Relaxed surfaces of Mo9Se11 (P63/m)

Miller indices refer to the conventional cell with roughly a = 9.4 Å, c = 12.1 Å. A slab's termination, or an adsorbate's site, needn't be the most stable one. Unless it was free, the lattice is the bulk crystal's, which may come from another functional.

A (10-10) slab with C added as an adsorbate (1 C, 18 Mo and 22 Se atoms), relaxed in RPBE with the first 23 atoms held:
41
Lattice="9.7686 0 0 0 12.3105 0 0 0 22.7685" pbc="T T F"
Se 6.14 3.078 6.096
Se 3.169 0.946 6.334
Se 3.169 5.209 6.334
Mo 5.453 0.833 7.399
Mo 5.453 5.322 7.399
Mo 3.947 3.078 7.572
Se 7.871 0.919 8.378
Se 7.871 5.236 8.378
Mo 6.421 3.078 8.701
Se 1.239 7.058 8.741
Se 4.907 7.403 8.661
Se 4.907 11.063 8.661
Se 1.239 11.407 8.741
Mo 3.312 0.754 8.96
Mo 3.312 5.401 8.96
Se 8.069 9.233 9.017
Se 1.879 3.078 9.129
Mo 5.786 0.767 9.99
Mo 5.786 5.389 9.99
Mo 0.709 9.233 9.974
Mo 4.175 3.078 10.294
Mo 8.867 6.922 10.279
Mo 8.867 11.544 10.279
Se 6.568 3.081 11.254
Se 3.384 8.55 11.318
C 2.365 10.068 11.281
Mo 1.52 6.786 11.356
Mo 1.502 11.738 11.352
Se 3.646 0.95 11.542
Se 9.624 4.867 11.598
Se 3.651 5.203 11.553
Mo 8.288 9.223 11.585
Se 9.474 1.334 11.651
Se 6.764 7.105 11.867
Se 6.756 11.337 11.862
Mo 9.153 6.994 12.846
Mo 1.057 9.193 12.765
Mo 9.155 11.483 12.862
Se 1.624 7.014 14.007
Se 1.667 11.445 13.986
Se 8.627 9.254 14.183

A (10-10) slab with C added as an adsorbate (1 C, 18 Mo and 22 Se atoms), relaxed in RPBE with the first 23 atoms held:
41
Lattice="9.7686 0 0 0 12.3105 0 0 0 22.7685" pbc="T T F"
Se 6.14 3.078 6.096
Se 3.169 0.946 6.334
Se 3.169 5.209 6.334
Mo 5.453 0.833 7.399
Mo 5.453 5.322 7.399
Mo 3.947 3.078 7.572
Se 7.871 0.919 8.378
Se 7.871 5.236 8.378
Mo 6.421 3.078 8.701
Se 1.239 7.058 8.741
Se 4.907 7.403 8.661
Se 4.907 11.063 8.661
Se 1.239 11.407 8.741
Mo 3.312 0.754 8.96
Mo 3.312 5.401 8.96
Se 8.069 9.233 9.017
Se 1.879 3.078 9.129
Mo 5.786 0.767 9.99
Mo 5.786 5.389 9.99
Mo 0.709 9.233 9.974
Mo 4.175 3.078 10.294
Mo 8.867 6.922 10.279
Mo 8.867 11.544 10.279
Se 2.987 9.186 11.223
Se 6.575 3.073 11.258
Mo 1.562 11.552 11.298
Mo 1.537 6.949 11.355
Se 3.653 0.9 11.535
Se 3.625 5.252 11.522
Se 9.733 4.897 11.561
Mo 8.228 9.245 11.576
Se 9.687 1.215 11.668
Se 6.735 7.095 11.832
Se 6.767 11.393 11.86
Mo 9.139 6.967 12.819
Mo 0.921 9.209 12.851
Mo 9.068 11.393 12.975
C 1.506 11.334 13.188
Se 1.636 7.016 13.977
Se 8.397 9.151 14.173
Se 1.27 11.121 14.959

A (10-10) slab with H added as an adsorbate (1 H, 36 Mo and 44 Se atoms), relaxed in r2SCAN with the first 40 atoms held:
81
Lattice="9.5587 0 0 0 12.1918 0 0 0 30.9723" pbc="T T F"
Se 6.059 3.048 6.089
Se 3.076 0.934 6.261
Se 3.076 5.162 6.261
Mo 5.31 0.811 7.351
Mo 5.31 5.285 7.351
Mo 3.858 3.048 7.514
Se 7.709 0.901 8.37
Se 7.709 5.195 8.37
Se 4.813 7.333 8.645
Se 4.813 10.954 8.645
Mo 6.277 3.048 8.674
Se 1.235 7.04 8.741
Se 1.235 11.248 8.741
Mo 3.234 0.794 8.864
Mo 3.234 5.302 8.864
Se 1.782 3.048 9.043
Se 7.863 9.144 9.015
Mo 5.639 0.764 9.973
Mo 5.639 5.332 9.973
Mo 0.66 9.144 10.085
Mo 4.045 3.048 10.232
Mo 8.643 6.839 10.245
Mo 8.643 11.449 10.245
Se 6.431 3.048 11.221
Se 2.948 9.144 11.241
Mo 1.495 6.841 11.294
Mo 1.495 11.447 11.294
Se 3.524 0.923 11.47
Se 9.526 1.259 11.488
Se 9.526 4.837 11.488
Se 3.524 5.173 11.47
Mo 7.997 9.144 11.567
Se 6.565 7.041 11.778
Se 6.565 11.247 11.778
Mo 0.827 9.144 12.732
Mo 8.923 6.842 12.884
Mo 8.923 11.446 12.884
Se 1.728 7.065 13.907
Se 1.728 11.222 13.907
Se 8.233 9.144 14.146
Se 1.315 3.056 14.33
Se 7.795 5.131 14.538
Se 7.81 0.954 14.561
Mo 0.611 0.745 15.594
Mo 0.589 5.343 15.571
Mo 8.707 3.045 15.717
Se 2.965 0.97 16.709
Se 2.951 5.196 16.767
Mo 1.521 3.076 16.915
Se 0.028 7.355 16.973
Se 9.554 10.94 16.996
Mo 8.038 5.307 17.132
Se 6.027 7.033 17.112
Se 6.009 11.247 17.051
Mo 8.023 0.75 17.172
Se 6.581 3.052 17.199
Se 3.07 9.163 17.329
Mo 0.877 0.762 18.227
Mo 0.845 5.387 18.249
Mo 8.861 3.079 18.378
Mo 5.438 9.151 18.362
Mo 3.867 11.469 18.538
Mo 3.855 6.91 18.632
Se 1.655 3.059 19.467
Se 7.715 9.145 19.564
Mo 6.273 11.45 19.639
Se 8.277 0.977 19.723
Se 8.289 5.161 19.735
Mo 6.223 6.938 19.683
Se 4.721 1.292 19.834
Mo 3.194 9.198 19.877
Se 4.703 4.915 20.01
Se 1.78 11.354 20.128
Se 1.723 7.055 20.164
Mo 5.61 9.221 21.047
Mo 4.168 11.448 21.136
Mo 4.082 7.015 21.181
H 7.234 6.403 21.663
Se 6.424 11.359 22.231
Se 6.279 7.163 22.547
Se 3.431 9.24 22.473

A (10-10) slab with H added as an adsorbate (1 H, 36 Mo and 44 Se atoms), relaxed in r2SCAN with the first 40 atoms held:
81
Lattice="9.5587 0 0 0 12.1918 0 0 0 30.9723" pbc="T T F"
Se 6.059 3.048 6.089
Se 3.076 0.934 6.261
Se 3.076 5.162 6.261
Mo 5.31 0.811 7.351
Mo 5.31 5.285 7.351
Mo 3.858 3.048 7.514
Se 7.709 0.901 8.37
Se 7.709 5.195 8.37
Se 4.813 7.333 8.645
Se 4.813 10.954 8.645
Mo 6.277 3.048 8.674
Se 1.235 7.04 8.741
Se 1.235 11.248 8.741
Mo 3.234 0.794 8.864
Mo 3.234 5.302 8.864
Se 1.782 3.048 9.043
Se 7.863 9.144 9.015
Mo 5.639 0.764 9.973
Mo 5.639 5.332 9.973
Mo 0.66 9.144 10.085
Mo 4.045 3.048 10.232
Mo 8.643 6.839 10.245
Mo 8.643 11.449 10.245
Se 6.431 3.048 11.221
Se 2.948 9.144 11.241
Mo 1.495 6.841 11.294
Mo 1.495 11.447 11.294
Se 3.524 0.923 11.47
Se 9.526 1.259 11.488
Se 9.526 4.837 11.488
Se 3.524 5.173 11.47
Mo 7.997 9.144 11.567
Se 6.565 7.041 11.778
Se 6.565 11.247 11.778
Mo 0.827 9.144 12.732
Mo 8.923 6.842 12.884
Mo 8.923 11.446 12.884
Se 1.728 7.065 13.907
Se 1.728 11.222 13.907
Se 8.233 9.144 14.146
Se 1.333 3.047 14.332
Se 7.822 0.971 14.562
Se 7.83 5.132 14.57
Mo 0.618 0.742 15.573
Mo 0.639 5.343 15.595
Mo 8.733 3.053 15.741
Se 2.969 0.912 16.691
Se 3 5.149 16.708
Mo 1.556 3.046 16.914
Se 6.051 7.051 17.034
Se 0.044 7.353 16.989
Se 0.05 10.93 16.977
Se 6.038 11.285 17.044
Mo 8.065 0.756 17.177
Se 6.612 3.048 17.23
Mo 8.067 5.355 17.18
Se 3.122 9.142 17.267
Mo 0.905 0.72 18.241
Mo 0.917 5.349 18.232
Mo 5.499 9.172 18.289
Mo 8.906 3.044 18.392
Mo 3.928 6.854 18.53
Mo 3.864 11.406 18.548
Se 1.695 3.05 19.471
Se 7.778 9.177 19.467
Mo 6.335 6.904 19.635
Se 8.363 0.933 19.746
Se 4.812 1.257 19.726
Se 8.323 5.149 19.732
Mo 6.315 11.41 19.662
Mo 3.257 9.141 19.816
Se 4.777 4.864 19.86
Se 1.849 6.975 20.122
Se 1.792 11.269 20.126
Mo 5.695 9.179 20.998
Mo 4.252 6.918 21.133
H 4.175 1.091 21.177
Mo 4.16 11.296 21.159
Se 6.501 7.041 22.22
Se 6.426 11.333 22.239
Se 3.494 9.129 22.413

A (10-10) slab with H added as an adsorbate (1 H, 36 Mo and 44 Se atoms), relaxed in r2SCAN with the first 40 atoms held:
81
Lattice="9.5587 0 0 0 12.1918 0 0 0 30.9723" pbc="T T F"
Se 6.059 3.048 6.089
Se 3.076 0.934 6.261
Se 3.076 5.162 6.261
Mo 5.31 0.811 7.351
Mo 5.31 5.285 7.351
Mo 3.858 3.048 7.514
Se 7.709 0.901 8.37
Se 7.709 5.195 8.37
Se 4.813 7.333 8.645
Se 4.813 10.954 8.645
Mo 6.277 3.048 8.674
Se 1.235 7.04 8.741
Se 1.235 11.248 8.741
Mo 3.234 0.794 8.864
Mo 3.234 5.302 8.864
Se 1.782 3.048 9.043
Se 7.863 9.144 9.015
Mo 5.639 0.764 9.973
Mo 5.639 5.332 9.973
Mo 0.66 9.144 10.085
Mo 4.045 3.048 10.232
Mo 8.643 6.839 10.245
Mo 8.643 11.449 10.245
Se 6.431 3.048 11.221
Se 2.948 9.144 11.241
Mo 1.495 6.841 11.294
Mo 1.495 11.447 11.294
Se 3.524 0.923 11.47
Se 9.526 1.259 11.488
Se 9.526 4.837 11.488
Se 3.524 5.173 11.47
Mo 7.997 9.144 11.567
Se 6.565 7.041 11.778
Se 6.565 11.247 11.778
Mo 0.827 9.144 12.732
Mo 8.923 6.842 12.884
Mo 8.923 11.446 12.884
Se 1.728 7.065 13.907
Se 1.728 11.222 13.907
Se 8.233 9.144 14.146
Se 1.323 3.048 14.327
Se 7.827 0.965 14.567
Se 7.827 5.131 14.567
Mo 0.62 0.734 15.586
Mo 0.62 5.362 15.586
Mo 8.727 3.048 15.738
Se 2.976 0.94 16.703
Se 2.976 5.156 16.703
Mo 1.545 3.048 16.907
Se 6.029 7.042 17.025
Se 0.029 7.357 16.983
Se 0.029 10.931 16.983
Se 6.029 11.246 17.025
Mo 8.051 0.754 17.184
Se 6.606 3.048 17.23
Mo 8.051 5.342 17.184
Se 3.121 9.144 17.319
Mo 0.893 0.741 18.236
Mo 0.893 5.355 18.236
Mo 5.522 9.144 18.33
Mo 8.89 3.048 18.39
Mo 3.895 6.866 18.548
Mo 3.895 11.421 18.548
Se 1.686 3.048 19.458
Se 7.794 9.144 19.521
Mo 6.308 6.876 19.617
Mo 6.308 11.412 19.617
Se 8.323 0.951 19.739
Se 8.323 5.145 19.739
Se 4.745 1.238 19.847
Se 4.745 4.858 19.847
Mo 3.264 9.144 19.871
Se 1.795 7.005 20.117
Se 1.795 11.282 20.117
Mo 4.174 6.932 21.114
Mo 5.728 9.144 21.064
Mo 4.174 11.356 21.114
Se 6.451 6.945 22.19
Se 6.451 11.343 22.19
Se 3.534 9.144 22.463
H 6.748 9.144 22.487

A (10-10) slab (36 Mo and 44 Se atoms), relaxed in r2SCAN with the first 40 atoms held:
80
Lattice="9.5587 0 0 0 12.1918 0 0 0 30.9723" pbc="T T F"
Se 6.059 3.048 6.089
Se 3.076 0.934 6.261
Se 3.076 5.162 6.261
Mo 5.31 0.811 7.351
Mo 5.31 5.285 7.351
Mo 3.858 3.048 7.514
Se 7.709 0.901 8.37
Se 7.709 5.195 8.37
Se 4.813 7.333 8.645
Se 4.813 10.954 8.645
Mo 6.277 3.048 8.674
Se 1.235 7.04 8.741
Se 1.235 11.248 8.741
Mo 3.234 0.794 8.864
Mo 3.234 5.302 8.864
Se 1.782 3.048 9.043
Se 7.863 9.144 9.015
Mo 5.639 0.764 9.973
Mo 5.639 5.332 9.973
Mo 0.66 9.144 10.085
Mo 4.045 3.048 10.232
Mo 8.643 6.839 10.245
Mo 8.643 11.449 10.245
Se 6.431 3.048 11.221
Se 2.948 9.144 11.241
Mo 1.495 6.841 11.294
Mo 1.495 11.447 11.294
Se 3.524 0.923 11.47
Se 9.526 1.259 11.488
Se 9.526 4.837 11.488
Se 3.524 5.173 11.47
Mo 7.997 9.144 11.567
Se 6.565 7.041 11.778
Se 6.565 11.247 11.778
Mo 0.827 9.144 12.732
Mo 8.923 6.842 12.884
Mo 8.923 11.446 12.884
Se 1.728 7.065 13.907
Se 1.728 11.222 13.907
Se 8.233 9.144 14.146
Se 1.32 3.048 14.325
Se 7.825 0.967 14.563
Se 7.824 5.128 14.561
Mo 0.626 0.744 15.586
Mo 0.625 5.352 15.584
Mo 8.725 3.047 15.737
Se 2.982 0.948 16.696
Se 2.979 5.153 16.698
Mo 1.549 3.048 16.905
Se 6.026 7.019 17.001
Se 0.029 7.356 16.982
Se 0.019 10.933 16.981
Se 6.026 11.269 17.004
Mo 8.052 0.749 17.176
Se 6.603 3.05 17.226
Mo 8.059 5.347 17.173
Se 3.117 9.144 17.251
Mo 0.903 0.743 18.228
Mo 0.904 5.358 18.231
Mo 5.504 9.143 18.24
Mo 8.888 3.052 18.387
Mo 3.909 6.859 18.498
Mo 3.907 11.43 18.499
Se 7.766 9.147 19.429
Se 1.684 3.047 19.458
Mo 6.313 6.898 19.61
Mo 6.315 11.405 19.607
Se 8.313 0.949 19.73
Se 8.313 5.154 19.732
Se 4.736 1.242 19.824
Se 4.734 4.864 19.832
Mo 3.273 9.144 19.798
Se 1.844 6.995 20.105
Se 1.837 11.291 20.099
Mo 5.692 9.149 20.958
Mo 4.245 6.912 21.128
Mo 4.235 11.385 21.116
Se 6.48 7.037 22.214
Se 6.471 11.267 22.207
Se 3.49 9.149 22.383

A (10-10) slab with Cl added as an adsorbate (1 Cl, 36 Mo and 44 Se atoms), relaxed in r2SCAN with the first 40 atoms held:
81
Lattice="9.5587 0 0 0 12.1918 0 0 0 30.9723" pbc="T T F"
Se 6.059 3.048 6.089
Se 3.076 0.934 6.261
Se 3.076 5.162 6.261
Mo 5.31 0.811 7.351
Mo 5.31 5.285 7.351
Mo 3.858 3.048 7.514
Se 7.709 0.901 8.37
Se 7.709 5.195 8.37
Se 4.813 7.333 8.645
Se 4.813 10.954 8.645
Mo 6.277 3.048 8.674
Se 1.235 7.04 8.741
Se 1.235 11.248 8.741
Mo 3.234 0.794 8.864
Mo 3.234 5.302 8.864
Se 1.782 3.048 9.043
Se 7.863 9.144 9.015
Mo 5.639 0.764 9.973
Mo 5.639 5.332 9.973
Mo 0.66 9.144 10.085
Mo 4.045 3.048 10.232
Mo 8.643 6.839 10.245
Mo 8.643 11.449 10.245
Se 6.431 3.048 11.221
Se 2.948 9.144 11.241
Mo 1.495 6.841 11.294
Mo 1.495 11.447 11.294
Se 3.524 0.923 11.47
Se 9.526 1.259 11.488
Se 9.526 4.837 11.488
Se 3.524 5.173 11.47
Mo 7.997 9.144 11.567
Se 6.565 7.041 11.778
Se 6.565 11.247 11.778
Mo 0.827 9.144 12.732
Mo 8.923 6.842 12.884
Mo 8.923 11.446 12.884
Se 1.728 7.065 13.907
Se 1.728 11.222 13.907
Se 8.233 9.144 14.146
Se 1.343 3.045 14.332
Se 7.844 0.977 14.574
Se 7.845 5.129 14.585
Mo 0.643 0.738 15.591
Mo 0.668 5.342 15.607
Mo 8.759 3.052 15.756
Se 3.009 0.912 16.683
Se 3.017 5.15 16.675
Mo 1.601 3.014 16.908
Se 6.074 6.997 17.03
Se 0.072 7.349 17.017
Se 0.03 10.93 16.972
Se 6.054 11.254 17.005
Mo 8.076 0.751 17.195
Mo 8.116 5.358 17.195
Se 6.64 3.057 17.259
Se 3.134 9.106 17.257
Mo 0.925 0.735 18.234
Mo 0.981 5.341 18.258
Mo 5.527 9.134 18.264
Mo 8.941 3.05 18.4
Mo 3.924 6.843 18.446
Mo 3.939 11.399 18.504
Se 7.796 9.14 19.436
Se 1.739 3.018 19.46
Mo 6.342 6.894 19.643
Mo 6.334 11.386 19.61
Se 8.337 0.942 19.744
Se 8.374 5.174 19.742
Se 4.749 1.219 19.821
Se 4.713 4.885 19.781
Mo 3.306 9.071 19.812
Se 1.948 6.924 20.122
Se 1.851 11.214 20.068
Mo 5.724 9.149 20.975
Mo 4.241 11.36 21.108
Mo 4.388 6.778 21.362
Se 6.645 7.165 22.236
Se 6.47 11.266 22.214
Se 3.486 9.111 22.377
Cl 3.823 5.395 23.137

A (10-10) slab with N added as an adsorbate (36 Mo, 1 N and 44 Se atoms), relaxed in r2SCAN with the first 40 atoms held:
81
Lattice="9.5587 0 0 0 12.1918 0 0 0 30.9723" pbc="T T F"
Se 6.059 3.048 6.089
Se 3.076 0.934 6.261
Se 3.076 5.162 6.261
Mo 5.31 0.811 7.351
Mo 5.31 5.285 7.351
Mo 3.858 3.048 7.514
Se 7.709 0.901 8.37
Se 7.709 5.195 8.37
Se 4.813 7.333 8.645
Se 4.813 10.954 8.645
Mo 6.277 3.048 8.674
Se 1.235 7.04 8.741
Se 1.235 11.248 8.741
Mo 3.234 0.794 8.864
Mo 3.234 5.302 8.864
Se 1.782 3.048 9.043
Se 7.863 9.144 9.015
Mo 5.639 0.764 9.973
Mo 5.639 5.332 9.973
Mo 0.66 9.144 10.085
Mo 4.045 3.048 10.232
Mo 8.643 6.839 10.245
Mo 8.643 11.449 10.245
Se 6.431 3.048 11.221
Se 2.948 9.144 11.241
Mo 1.495 6.841 11.294
Mo 1.495 11.447 11.294
Se 3.524 0.923 11.47
Se 9.526 1.259 11.488
Se 9.526 4.837 11.488
Se 3.524 5.173 11.47
Mo 7.997 9.144 11.567
Se 6.565 7.041 11.778
Se 6.565 11.247 11.778
Mo 0.827 9.144 12.732
Mo 8.923 6.842 12.884
Mo 8.923 11.446 12.884
Se 1.728 7.065 13.907
Se 1.728 11.222 13.907
Se 8.233 9.144 14.146
Se 1.328 3.065 14.344
Se 7.819 0.957 14.547
Se 7.817 5.144 14.564
Mo 0.612 0.765 15.576
Mo 0.588 5.365 15.607
Mo 8.706 3.045 15.721
Se 2.963 0.941 16.719
Se 2.932 5.184 16.745
Mo 1.516 3.056 16.932
Se 0.019 7.343 17.022
Se 0.086 10.931 16.968
Se 5.981 11.308 17.029
Se 6.037 6.972 17.079
Mo 8.065 0.767 17.159
Se 6.589 3.021 17.216
Mo 8.038 5.284 17.195
Se 3.269 9.093 17.333
Mo 0.888 0.732 18.251
Mo 0.842 5.35 18.291
Mo 8.869 3.026 18.391
Mo 5.635 9.173 18.387
Mo 3.872 6.832 18.618
Mo 3.905 11.42 18.583
Se 8.096 9.758 19.329
Se 1.638 3.034 19.495
Mo 6.208 6.615 19.718
N 7.032 8.311 19.722
Mo 6.29 11.552 19.664
Se 8.352 0.969 19.778
Se 8.303 5.047 19.812
Se 4.664 1.282 19.863
Mo 3.353 9.152 19.897
Se 4.514 4.74 19.963
Se 1.819 11.247 20.146
Se 1.78 7.064 20.155
Mo 5.841 9.199 21.133
Mo 4.192 11.375 21.126
Mo 4.148 6.905 21.172
Se 6.42 6.893 22.31
Se 6.44 11.332 22.288
Se 3.65 9.12 22.478

A (10-10) slab with N added as an adsorbate (36 Mo, 1 N and 44 Se atoms), relaxed in r2SCAN with the first 40 atoms held:
81
Lattice="9.5587 0 0 0 12.1918 0 0 0 30.9723" pbc="T T F"
Se 6.059 3.048 6.089
Se 3.076 0.934 6.261
Se 3.076 5.162 6.261
Mo 5.31 0.811 7.351
Mo 5.31 5.285 7.351
Mo 3.858 3.048 7.514
Se 7.709 0.901 8.37
Se 7.709 5.195 8.37
Se 4.813 7.333 8.645
Se 4.813 10.954 8.645
Mo 6.277 3.048 8.674
Se 1.235 7.04 8.741
Se 1.235 11.248 8.741
Mo 3.234 0.794 8.864
Mo 3.234 5.302 8.864
Se 1.782 3.048 9.043
Se 7.863 9.144 9.015
Mo 5.639 0.764 9.973
Mo 5.639 5.332 9.973
Mo 0.66 9.144 10.085
Mo 4.045 3.048 10.232
Mo 8.643 6.839 10.245
Mo 8.643 11.449 10.245
Se 6.431 3.048 11.221
Se 2.948 9.144 11.241
Mo 1.495 6.841 11.294
Mo 1.495 11.447 11.294
Se 3.524 0.923 11.47
Se 9.526 1.259 11.488
Se 9.526 4.837 11.488
Se 3.524 5.173 11.47
Mo 7.997 9.144 11.567
Se 6.565 7.041 11.778
Se 6.565 11.247 11.778
Mo 0.827 9.144 12.732
Mo 8.923 6.842 12.884
Mo 8.923 11.446 12.884
Se 1.728 7.065 13.907
Se 1.728 11.222 13.907
Se 8.233 9.144 14.146
Se 1.347 3.047 14.343
Se 7.848 0.972 14.561
Se 7.84 5.114 14.554
Mo 0.637 0.736 15.589
Mo 0.651 5.325 15.612
Mo 8.741 3.049 15.744
Se 3.003 0.934 16.7
Se 3.006 5.185 16.714
Mo 1.566 3.036 16.924
Se 6.05 7.011 16.977
Se 0.071 7.343 17.041
Se 0.054 10.93 16.982
Se 6.073 11.25 17.002
Mo 8.076 0.757 17.18
Se 6.622 3.049 17.242
Mo 8.095 5.347 17.155
Se 3.134 9.157 17.283
Mo 0.92 0.736 18.242
Mo 0.932 5.323 18.253
Mo 5.532 9.128 18.296
Mo 8.904 3.056 18.4
Mo 3.935 6.903 18.502
Mo 3.945 11.411 18.518
Se 1.7 3.034 19.483
Se 7.804 9.117 19.492
Mo 6.296 6.928 19.583
Mo 6.341 11.395 19.595
Se 8.352 0.936 19.743
Se 8.339 5.19 19.737
Se 4.799 1.226 19.821
Mo 3.317 9.086 19.844
Se 4.711 4.936 19.896
Se 1.904 6.965 20.15
Se 1.858 11.223 20.071
Mo 5.703 9.114 21.001
Mo 4.249 11.362 21.086
Mo 4.005 6.548 21.736
Se 6.428 6.973 22.21
Se 6.526 11.2 22.175
Se 3.5 9.07 22.424
N 3.446 5.632 22.987

A (10-10) slab with C added as an adsorbate (1 C, 36 Mo and 44 Se atoms), relaxed in r2SCAN with the first 40 atoms held:
81
Lattice="9.5587 0 0 0 12.1918 0 0 0 30.9723" pbc="T T F"
Se 6.059 3.048 6.089
Se 3.076 0.934 6.261
Se 3.076 5.162 6.261
Mo 5.31 0.811 7.351
Mo 5.31 5.285 7.351
Mo 3.858 3.048 7.514
Se 7.709 0.901 8.37
Se 7.709 5.195 8.37
Se 4.813 7.333 8.645
Se 4.813 10.954 8.645
Mo 6.277 3.048 8.674
Se 1.235 7.04 8.741
Se 1.235 11.248 8.741
Mo 3.234 0.794 8.864
Mo 3.234 5.302 8.864
Se 1.782 3.048 9.043
Se 7.863 9.144 9.015
Mo 5.639 0.764 9.973
Mo 5.639 5.332 9.973
Mo 0.66 9.144 10.085
Mo 4.045 3.048 10.232
Mo 8.643 6.839 10.245
Mo 8.643 11.449 10.245
Se 6.431 3.048 11.221
Se 2.948 9.144 11.241
Mo 1.495 6.841 11.294
Mo 1.495 11.447 11.294
Se 3.524 0.923 11.47
Se 9.526 1.259 11.488
Se 9.526 4.837 11.488
Se 3.524 5.173 11.47
Mo 7.997 9.144 11.567
Se 6.565 7.041 11.778
Se 6.565 11.247 11.778
Mo 0.827 9.144 12.732
Mo 8.923 6.842 12.884
Mo 8.923 11.446 12.884
Se 1.728 7.065 13.907
Se 1.728 11.222 13.907
Se 8.233 9.144 14.146
Se 1.314 3.063 14.332
Se 7.822 0.968 14.547
Se 7.82 5.153 14.581
Mo 0.617 0.763 15.57
Mo 0.605 5.375 15.615
Mo 8.71 3.054 15.73
Se 2.974 0.941 16.712
Se 2.953 5.155 16.711
Mo 1.527 3.051 16.918
Se 6.015 6.97 17.048
Se 9.543 7.347 17.014
Se 0.076 10.932 16.954
Se 6.02 11.304 17.038
Mo 8.068 0.767 17.157
Se 6.591 3.024 17.225
Mo 8.026 5.313 17.215
Se 3.3 9.094 17.285
Mo 0.9 0.717 18.237
Mo 0.864 5.334 18.264
Mo 5.669 9.167 18.341
Mo 8.877 3.015 18.389
Mo 3.881 6.821 18.57
Mo 3.922 11.415 18.559
Se 1.653 3.032 19.472
Se 8.141 9.766 19.548
C 7.161 8.245 19.637
Mo 6.252 6.602 19.667
Mo 6.286 11.546 19.671
Se 8.361 0.962 19.771
Se 8.319 5.047 19.787
Mo 3.385 9.135 19.847
Se 4.653 1.272 19.878
Se 4.483 4.725 19.931
Se 1.788 7.073 20.108
Se 1.832 11.221 20.111
Mo 4.16 6.879 21.132
Mo 5.853 9.162 21.079
Mo 4.193 11.354 21.122
Se 6.416 6.891 22.267
Se 6.418 11.327 22.281
Se 3.655 9.098 22.434

A (10-10) slab with C added as an adsorbate (1 C, 36 Mo and 44 Se atoms), relaxed in r2SCAN with the first 40 atoms held:
81
Lattice="9.5587 0 0 0 12.1918 0 0 0 30.9723" pbc="T T F"
Se 6.059 3.048 6.089
Se 3.076 0.934 6.261
Se 3.076 5.162 6.261
Mo 5.31 0.811 7.351
Mo 5.31 5.285 7.351
Mo 3.858 3.048 7.514
Se 7.709 0.901 8.37
Se 7.709 5.195 8.37
Se 4.813 7.333 8.645
Se 4.813 10.954 8.645
Mo 6.277 3.048 8.674
Se 1.235 7.04 8.741
Se 1.235 11.248 8.741
Mo 3.234 0.794 8.864
Mo 3.234 5.302 8.864
Se 1.782 3.048 9.043
Se 7.863 9.144 9.015
Mo 5.639 0.764 9.973
Mo 5.639 5.332 9.973
Mo 0.66 9.144 10.085
Mo 4.045 3.048 10.232
Mo 8.643 6.839 10.245
Mo 8.643 11.449 10.245
Se 6.431 3.048 11.221
Se 2.948 9.144 11.241
Mo 1.495 6.841 11.294
Mo 1.495 11.447 11.294
Se 3.524 0.923 11.47
Se 9.526 1.259 11.488
Se 9.526 4.837 11.488
Se 3.524 5.173 11.47
Mo 7.997 9.144 11.567
Se 6.565 7.041 11.778
Se 6.565 11.247 11.778
Mo 0.827 9.144 12.732
Mo 8.923 6.842 12.884
Mo 8.923 11.446 12.884
Se 1.728 7.065 13.907
Se 1.728 11.222 13.907
Se 8.233 9.144 14.146
Se 1.347 3.026 14.391
Se 7.874 1.025 14.485
Se 7.866 5.127 14.589
Mo 0.658 5.342 15.626
Mo 0.625 0.779 15.66
Mo 8.729 3.036 15.779
Se 3.034 5.135 16.701
Se 2.932 0.901 16.796
Se 6.023 11.244 16.848
Mo 1.545 3.03 16.968
Se 6.093 7.001 16.976
Se 0.11 7.37 17.007
Mo 8.014 0.726 17.079
Se 0.124 10.96 17.09
Mo 8.14 5.348 17.21
Se 6.648 3.133 17.319
Se 3.182 9.147 17.284
Mo 0.977 5.387 18.243
Mo 5.582 9.143 18.227
Mo 0.931 0.765 18.43
Mo 8.894 3 18.539
Mo 3.998 6.872 18.522
Mo 4.029 11.422 18.51
C 8.248 0.833 19
Se 7.885 9.148 19.329
Se 1.806 3.17 19.478
Mo 6.443 11.411 19.458
Mo 6.416 6.883 19.563
Se 4.9 1.25 19.79
Se 8.432 5.188 19.786
Mo 3.404 9.164 19.829
Se 4.842 4.873 19.856
Se 1.943 7.026 20.142
Se 2.005 11.324 20.202
Se 8.98 1.355 20.564
Mo 5.858 9.162 20.908
Mo 4.356 6.945 21.119
Mo 4.448 11.392 21.106
Se 6.747 11.323 22.068
Se 6.622 7.043 22.164
Se 3.706 9.195 22.409
